Relaxed structures from a DFT study of EtOH adsorbed on hydroxylated anatase TiO2(001), with 4.7 terminal OH per nm²

They can include metastable forms and reference structures, such as a clean host or a free molecule. Learned potentials proposed many of the starting structures, and made any amorphous part.

A slab (C2H18O79Ti36), relaxed in r2SCAN+rVV10 with the first 63 atoms held:
135
Lattice="11.3252 0 0 0 11.3252 0 0 0 33" pbc="T T F"
H 8.209 0.358 5
H 1.219 0.565 5.51
H 5.074 3.08 5.616
O 7.602 0.597 5.709
H 11.316 2.146 5.725
O 0.296 0.587 5.818
O 3.492 0.589 5.821
H 3.692 1.567 5.768
H 7.426 2.144 5.76
O 11.254 3.138 5.788
O 4.137 3.077 5.883
O 7.269 3.125 5.881
O 0.017 5.879 6.621
O 3.733 5.895 6.627
O 7.56 5.909 6.598
O 11.28 9.149 6.622
O 3.805 9.166 6.598
O 7.571 9.197 6.658
Ti 11.31 4.165 7.205
Ti 3.755 10.856 7.22
Ti 7.536 10.867 7.233
Ti 3.772 4.221 7.28
Ti 7.527 4.213 7.252
Ti 11.322 10.812 7.269
Ti -0.001 7.499 7.414
Ti 3.772 7.538 7.405
Ti 7.549 7.511 7.417
O 9.453 11.131 7.65
O 5.666 11.151 7.643
O 1.909 3.917 7.657
O 9.411 4.004 7.693
O 5.644 4.198 7.778
O 5.663 7.532 7.775
O 9.434 7.519 7.785
O 1.884 7.566 7.78
O 1.871 10.9 7.752
O 3.765 3.738 9.233
O 7.541 3.722 9.218
O 11.323 3.737 9.187
O 7.551 11.246 9.197
O 11.315 11.25 9.237
O 3.781 11.277 9.204
O 3.774 7.502 9.328
O 7.546 7.479 9.333
O 11.324 7.494 9.337
Ti 1.874 3.714 9.639
Ti 9.431 3.734 9.633
Ti 5.655 11.305 9.639
Ti 9.438 11.298 9.65
Ti 5.659 3.75 9.663
Ti 1.887 7.501 9.727
Ti 5.658 7.518 9.728
Ti 9.437 7.51 9.728
Ti 1.89 11.271 9.658
O 1.877 1.839 10.058
O 5.665 1.846 10.059
O 9.434 1.844 10.06
O 1.883 5.615 10.093
O 5.657 5.631 10.125
O 9.435 5.617 10.103
O 1.894 9.389 10.119
O 5.66 9.404 10.093
O 9.427 9.398 10.096
O 5.638 11.284 11.61
O 9.455 11.294 11.64
O 1.918 3.723 11.654
O 5.668 3.72 11.694
O 9.377 3.722 11.661
O 1.87 7.511 11.676
O 5.655 7.523 11.699
O 9.453 7.505 11.698
O 1.864 11.296 11.666
Ti 5.656 9.41 12.035
Ti 9.469 9.412 12.044
Ti 5.644 1.829 12.078
Ti 1.889 1.87 12.091
Ti 9.415 1.865 12.08
Ti 1.892 5.61 12.085
Ti 5.673 5.591 12.116
Ti 9.428 5.59 12.117
Ti 1.845 9.413 12.055
O 3.756 9.418 12.443
O 7.554 9.408 12.427
O 3.759 1.809 12.527
O 7.536 1.771 12.483
O 11.311 1.871 12.497
O 0 5.535 12.501
O 3.792 5.638 12.512
O 11.322 9.391 12.471
O 7.538 5.656 12.559
O 5.662 1.513 13.997
O 1.908 5.944 13.98
O 1.864 9.378 14.029
O 9.446 9.435 14.003
O 5.66 9.476 13.989
O 9.391 1.806 14.067
O 1.88 1.869 14.098
O 5.64 5.741 14.119
O 9.445 5.694 14.071
Ti 3.763 9.432 14.34
Ti 7.554 9.4 14.329
Ti 7.542 1.401 14.457
Ti 3.777 1.453 14.521
Ti 0.004 1.575 14.454
Ti 0.015 5.948 14.47
Ti 3.784 6.076 14.472
Ti 11.316 9.385 14.459
Ti 7.562 6.027 14.557
O -0.001 11.226 14.874
O 11.25 7.638 14.964
O 3.819 7.763 15.088
O 7.557 7.751 15.091
O 3.695 11.084 15.127
O 7.599 11.068 15.107
O 4.043 2.487 15.943
O 7.263 2.495 15.927
O 3.415 4.987 15.921
H 3.855 3.467 16.007
O 0.335 5.007 15.964
O 7.594 5.064 16.033
O 11.135 2.504 16.075
H 0.164 4.03 16.094
H 7.545 4.073 16.071
H 2.461 4.959 16.127
H 6.338 2.472 16.229
H 10.266 2.475 16.49
O 0.036 9.518 16.616
H 2.106 7.794 16.908
H 0.262 10.409 16.906
H 10.989 7.667 17.356
C 0.239 8.536 17.666
C 1.7 8.205 17.832
H 2.282 9.087 18.108
H 1.821 7.459 18.62
H 11.122 8.944 18.577

A slab (C2H18O79Ti36), relaxed in r2SCAN+rVV10 with the first 63 atoms held:
135
Lattice="11.3252 0 0 0 11.3252 0 0 0 33" pbc="T T F"
H 8.209 0.358 5
H 1.219 0.565 5.51
H 5.074 3.08 5.616
O 7.602 0.597 5.709
H 11.316 2.146 5.725
O 0.296 0.587 5.818
O 3.492 0.589 5.821
H 3.692 1.567 5.768
H 7.426 2.144 5.76
O 11.254 3.138 5.788
O 4.137 3.077 5.883
O 7.269 3.125 5.881
O 0.017 5.879 6.621
O 3.733 5.895 6.627
O 7.56 5.909 6.598
O 11.28 9.149 6.622
O 3.805 9.166 6.598
O 7.571 9.197 6.658
Ti 11.31 4.165 7.205
Ti 3.755 10.856 7.22
Ti 7.536 10.867 7.233
Ti 3.772 4.221 7.28
Ti 7.527 4.213 7.252
Ti 11.322 10.812 7.269
Ti -0.001 7.499 7.414
Ti 3.772 7.538 7.405
Ti 7.549 7.511 7.417
O 9.453 11.131 7.65
O 5.666 11.151 7.643
O 1.909 3.917 7.657
O 9.411 4.004 7.693
O 5.644 4.198 7.778
O 5.663 7.532 7.775
O 9.434 7.519 7.785
O 1.884 7.566 7.78
O 1.871 10.9 7.752
O 3.765 3.738 9.233
O 7.541 3.722 9.218
O 11.323 3.737 9.187
O 7.551 11.246 9.197
O 11.315 11.25 9.237
O 3.781 11.277 9.204
O 3.774 7.502 9.328
O 7.546 7.479 9.333
O 11.324 7.494 9.337
Ti 1.874 3.714 9.639
Ti 9.431 3.734 9.633
Ti 5.655 11.305 9.639
Ti 9.438 11.298 9.65
Ti 5.659 3.75 9.663
Ti 1.887 7.501 9.727
Ti 5.658 7.518 9.728
Ti 9.437 7.51 9.728
Ti 1.89 11.271 9.658
O 1.877 1.839 10.058
O 5.665 1.846 10.059
O 9.434 1.844 10.06
O 1.883 5.615 10.093
O 5.657 5.631 10.125
O 9.435 5.617 10.103
O 1.894 9.389 10.119
O 5.66 9.404 10.093
O 9.427 9.398 10.096
O 5.641 11.287 11.607
O 9.444 11.295 11.637
O 1.872 3.721 11.672
O 5.669 3.722 11.693
O 9.426 3.724 11.68
O 1.882 7.512 11.67
O 5.657 7.516 11.698
O 9.435 7.507 11.687
O 1.883 11.295 11.657
Ti 1.881 9.413 12.041
Ti 5.653 9.409 12.03
Ti 9.436 9.413 12.029
Ti 5.647 1.83 12.078
Ti 1.879 1.86 12.11
Ti 9.439 1.863 12.097
Ti 1.88 5.611 12.095
Ti 5.665 5.59 12.124
Ti 9.438 5.6 12.127
O 3.768 9.41 12.435
O 7.544 9.407 12.417
O 11.322 9.394 12.431
O 3.762 1.844 12.536
O 7.55 1.799 12.501
O 3.776 5.613 12.528
O 11.323 5.597 12.542
O 11.314 1.82 12.553
O 7.542 5.622 12.574
O 5.669 1.45 13.979
O 1.897 6.044 13.987
O 1.88 9.419 13.995
O 9.431 9.412 13.972
O 5.66 9.463 13.978
O 1.886 1.701 14.096
O 9.401 1.692 14.094
O 5.632 5.787 14.111
O 9.453 5.864 14.072
Ti 7.545 9.389 14.335
Ti 3.77 9.428 14.355
Ti 11.318 9.411 14.354
Ti 0.005 1.438 14.538
Ti 3.785 1.419 14.519
Ti 7.54 1.366 14.453
Ti 0.014 6.098 14.515
Ti 3.769 6.099 14.48
Ti 7.556 6.052 14.547
O 3.811 7.777 15.12
O 7.527 7.763 15.125
O 7.589 11.044 15.123
O 11.294 11.078 15.121
O 11.302 7.793 15.158
O 3.743 11.061 15.157
O 4.094 2.49 15.908
O 7.187 2.466 15.931
O 0.265 5.024 15.901
O 3.416 4.966 15.895
O 11.251 2.507 15.986
H 3.866 3.463 15.973
H 0.149 4.023 15.951
H 7.473 4.045 15.989
O 7.595 5.03 15.985
H 6.238 2.45 16.166
H 2.48 4.968 16.162
H 10.511 2.417 16.69
H 8.533 2.406 17.224
O 9.378 2.441 17.708
H 9.53 4.519 17.757
C 9.414 3.681 18.451
H 7.282 3.909 18.664
H 10.309 3.616 19.07
C 8.172 3.845 19.293
H 8.231 4.77 19.869
H 8.056 3.009 19.984

A slab (C2H18O79Ti36), relaxed in r2SCAN+rVV10 with the first 63 atoms held:
135
Lattice="11.3252 0 0 0 11.3252 0 0 0 33" pbc="T T F"
H 8.209 0.358 5
H 1.219 0.565 5.51
H 5.074 3.08 5.616
O 7.602 0.597 5.709
H 11.316 2.146 5.725
O 0.296 0.587 5.818
O 3.492 0.589 5.821
H 3.692 1.567 5.768
H 7.426 2.144 5.76
O 11.254 3.138 5.788
O 4.137 3.077 5.883
O 7.269 3.125 5.881
O 0.017 5.879 6.621
O 3.733 5.895 6.627
O 7.56 5.909 6.598
O 11.28 9.149 6.622
O 3.805 9.166 6.598
O 7.571 9.197 6.658
Ti 11.31 4.165 7.205
Ti 3.755 10.856 7.22
Ti 7.536 10.867 7.233
Ti 3.772 4.221 7.28
Ti 7.527 4.213 7.252
Ti 11.322 10.812 7.269
Ti -0.001 7.499 7.414
Ti 3.772 7.538 7.405
Ti 7.549 7.511 7.417
O 9.453 11.131 7.65
O 5.666 11.151 7.643
O 1.909 3.917 7.657
O 9.411 4.004 7.693
O 5.644 4.198 7.778
O 5.663 7.532 7.775
O 9.434 7.519 7.785
O 1.884 7.566 7.78
O 1.871 10.9 7.752
O 3.765 3.738 9.233
O 7.541 3.722 9.218
O 11.323 3.737 9.187
O 7.551 11.246 9.197
O 11.315 11.25 9.237
O 3.781 11.277 9.204
O 3.774 7.502 9.328
O 7.546 7.479 9.333
O 11.324 7.494 9.337
Ti 1.874 3.714 9.639
Ti 9.431 3.734 9.633
Ti 5.655 11.305 9.639
Ti 9.438 11.298 9.65
Ti 5.659 3.75 9.663
Ti 1.887 7.501 9.727
Ti 5.658 7.518 9.728
Ti 9.437 7.51 9.728
Ti 1.89 11.271 9.658
O 1.877 1.839 10.058
O 5.665 1.846 10.059
O 9.434 1.844 10.06
O 1.883 5.615 10.093
O 5.657 5.631 10.125
O 9.435 5.617 10.103
O 1.894 9.389 10.119
O 5.66 9.404 10.093
O 9.427 9.398 10.096
O 5.641 11.284 11.607
O 9.458 11.295 11.642
O 1.907 3.723 11.659
O 5.665 3.72 11.695
O 9.378 3.723 11.66
O 1.876 7.511 11.669
O 5.654 7.522 11.7
O 9.454 7.504 11.698
O 1.866 11.295 11.666
Ti 5.668 9.41 12.033
Ti 9.48 9.412 12.05
Ti 5.641 1.826 12.078
Ti 1.881 1.87 12.094
Ti 9.412 1.866 12.081
Ti 1.885 5.615 12.085
Ti 5.669 5.589 12.119
Ti 9.422 5.59 12.117
Ti 1.858 9.414 12.051
O 3.769 9.418 12.438
O 7.563 9.408 12.426
O 3.754 1.815 12.53
O 7.532 1.776 12.488
O 11.306 1.867 12.502
O 11.321 5.541 12.508
O 3.783 5.627 12.519
O 0.009 9.383 12.478
O 7.533 5.652 12.559
O 5.655 1.478 13.992
O 1.896 6.016 13.973
O 1.881 9.362 14.015
O 9.455 9.43 14.002
O 5.67 9.488 13.987
O 1.872 1.826 14.097
O 9.386 1.816 14.073
O 5.632 5.749 14.118
O 9.439 5.697 14.071
Ti 3.788 9.428 14.337
Ti 7.575 9.402 14.33
Ti 3.771 1.436 14.516
Ti 7.536 1.402 14.462
Ti 11.311 1.554 14.462
Ti 0.002 5.969 14.471
Ti 3.772 6.085 14.469
Ti 0.024 9.376 14.465
Ti 7.554 6.029 14.559
O 11.261 11.21 14.897
O 11.189 7.651 15.014
O 3.832 7.77 15.105
O 7.55 7.753 15.09
O 3.676 11.069 15.145
O 7.608 11.069 15.112
O 4.042 2.485 15.927
O 7.219 2.501 15.916
O 0.356 4.981 15.923
O 3.375 4.973 15.89
H 3.834 3.463 15.987
O 7.582 5.065 16.032
O 11.191 2.487 16.084
H 0.163 4.009 16.068
H 7.526 4.074 16.072
H 2.414 4.937 16.073
H 6.286 2.487 16.195
H 10.4 2.357 16.619
O 0.606 9.519 16.556
H 1.021 10.38 16.7
H 2.087 8.076 16.757
C 1.271 8.497 17.349
H 0.522 7.723 17.506
H 2.507 9.873 18.459
C 1.768 9.088 18.643
H 2.255 8.313 19.235
H 0.948 9.505 19.229

A slab (C2H18O79Ti36), relaxed in r2SCAN+rVV10 with the first 63 atoms held:
135
Lattice="11.3252 0 0 0 11.3252 0 0 0 33" pbc="T T F"
H 8.209 0.358 5
H 1.219 0.565 5.51
H 5.074 3.08 5.616
O 7.602 0.597 5.709
H 11.316 2.146 5.725
O 0.296 0.587 5.818
O 3.492 0.589 5.821
H 3.692 1.567 5.768
H 7.426 2.144 5.76
O 11.254 3.138 5.788
O 4.137 3.077 5.883
O 7.269 3.125 5.881
O 0.017 5.879 6.621
O 3.733 5.895 6.627
O 7.56 5.909 6.598
O 11.28 9.149 6.622
O 3.805 9.166 6.598
O 7.571 9.197 6.658
Ti 11.31 4.165 7.205
Ti 3.755 10.856 7.22
Ti 7.536 10.867 7.233
Ti 3.772 4.221 7.28
Ti 7.527 4.213 7.252
Ti 11.322 10.812 7.269
Ti -0.001 7.499 7.414
Ti 3.772 7.538 7.405
Ti 7.549 7.511 7.417
O 9.453 11.131 7.65
O 5.666 11.151 7.643
O 1.909 3.917 7.657
O 9.411 4.004 7.693
O 5.644 4.198 7.778
O 5.663 7.532 7.775
O 9.434 7.519 7.785
O 1.884 7.566 7.78
O 1.871 10.9 7.752
O 3.765 3.738 9.233
O 7.541 3.722 9.218
O 11.323 3.737 9.187
O 7.551 11.246 9.197
O 11.315 11.25 9.237
O 3.781 11.277 9.204
O 3.774 7.502 9.328
O 7.546 7.479 9.333
O 11.324 7.494 9.337
Ti 1.874 3.714 9.639
Ti 9.431 3.734 9.633
Ti 5.655 11.305 9.639
Ti 9.438 11.298 9.65
Ti 5.659 3.75 9.663
Ti 1.887 7.501 9.727
Ti 5.658 7.518 9.728
Ti 9.437 7.51 9.728
Ti 1.89 11.271 9.658
O 1.877 1.839 10.058
O 5.665 1.846 10.059
O 9.434 1.844 10.06
O 1.883 5.615 10.093
O 5.657 5.631 10.125
O 9.435 5.617 10.103
O 1.894 9.389 10.119
O 5.66 9.404 10.093
O 9.427 9.398 10.096
O 5.642 11.287 11.609
O 9.442 11.294 11.636
O 1.873 3.721 11.672
O 5.67 3.722 11.693
O 9.425 3.724 11.68
O 1.882 7.512 11.67
O 5.655 7.516 11.698
O 9.437 7.507 11.687
O 1.884 11.295 11.656
Ti 1.881 9.413 12.041
Ti 5.653 9.41 12.03
Ti 9.437 9.413 12.029
Ti 5.647 1.832 12.08
Ti 1.881 1.859 12.109
Ti 9.438 1.863 12.097
Ti 1.879 5.611 12.095
Ti 5.664 5.59 12.123
Ti 9.438 5.6 12.126
O 3.768 9.41 12.435
O 7.544 9.403 12.416
O 11.322 9.395 12.431
O 3.764 1.842 12.536
O 7.551 1.797 12.503
O 11.314 1.819 12.549
O 3.775 5.613 12.528
O 11.323 5.596 12.543
O 7.542 5.622 12.573
O 5.672 1.471 13.987
O 1.895 6.045 13.988
O 1.881 9.42 13.995
O 9.431 9.412 13.972
O 5.661 9.461 13.977
O 1.886 1.695 14.091
O 9.402 1.692 14.094
O 5.631 5.787 14.11
O 9.453 5.864 14.072
Ti 7.545 9.386 14.334
Ti 3.77 9.428 14.354
Ti 11.318 9.412 14.354
Ti 0.007 1.435 14.532
Ti 3.786 1.42 14.522
Ti 7.543 1.368 14.458
Ti 7.555 6.05 14.546
Ti 0.013 6.099 14.515
Ti 3.768 6.099 14.481
O 3.811 7.777 15.12
O 7.527 7.762 15.125
O 7.586 11.044 15.12
O 11.293 11.076 15.122
O 11.303 7.793 15.158
O 3.748 11.06 15.156
O 4.069 2.484 15.919
H 0.151 4.025 15.942
O 0.263 5.027 15.905
O 3.41 4.969 15.896
O 7.211 2.456 15.954
O 11.263 2.511 15.975
H 3.853 3.459 15.982
H 7.481 4.039 15.997
O 7.594 5.024 15.979
H 6.269 2.434 16.205
H 2.472 4.974 16.158
H 10.527 2.42 16.685
H 8.559 2.424 17.235
O 9.409 2.445 17.712
H 9.439 4.528 17.791
C 9.491 3.674 18.473
H 0.316 3.607 18.566
H 8.632 3.716 19.149
C 10.787 3.662 19.242
H 10.879 4.579 19.825
H 10.827 2.81 19.921
